Relaxed crystal structures

HfZrO4 (P21/c), relaxed in SCAN:
{"group": "P2_1/c", "cell": {"a": 5.822, "b": 4.843, "c": 5.818, "beta": 112.53}, "sites": [["Hf", "2a", 0, 0, 0], ["Zr", "2d", 0.5, 0, 0.5], ["O", "4e", 0.1506, 0.197, 0.3446], ["O", "4e", 0.3449, 0.6923, 0.6499]]}
